Relaxed structures: bilayer TaTe4I

The layers stand free in vacuum.

One layer alone (2 I, 2 Ta and 8 Te atoms), relaxed in r2SCAN+rVV10:
12
Lattice="6.7208 -0.002 0 -3.3414 8.5146 0 0 0 25.92" pbc="T T F"
Te 3.07 7.572 14.146
Te -0.29 6.487 14.152
I -0.301 2.781 15.157
Te 3.052 0.553 15.309
Te 3.068 4.998 15.327
Ta -1.971 7.039 16.395
Ta 1.39 7.037 16.396
Te 6.413 0.562 17.465
Te -0.292 5.009 17.483
I 3.061 2.78 17.634
Te 3.07 6.502 18.645
Te -0.29 7.59 18.64
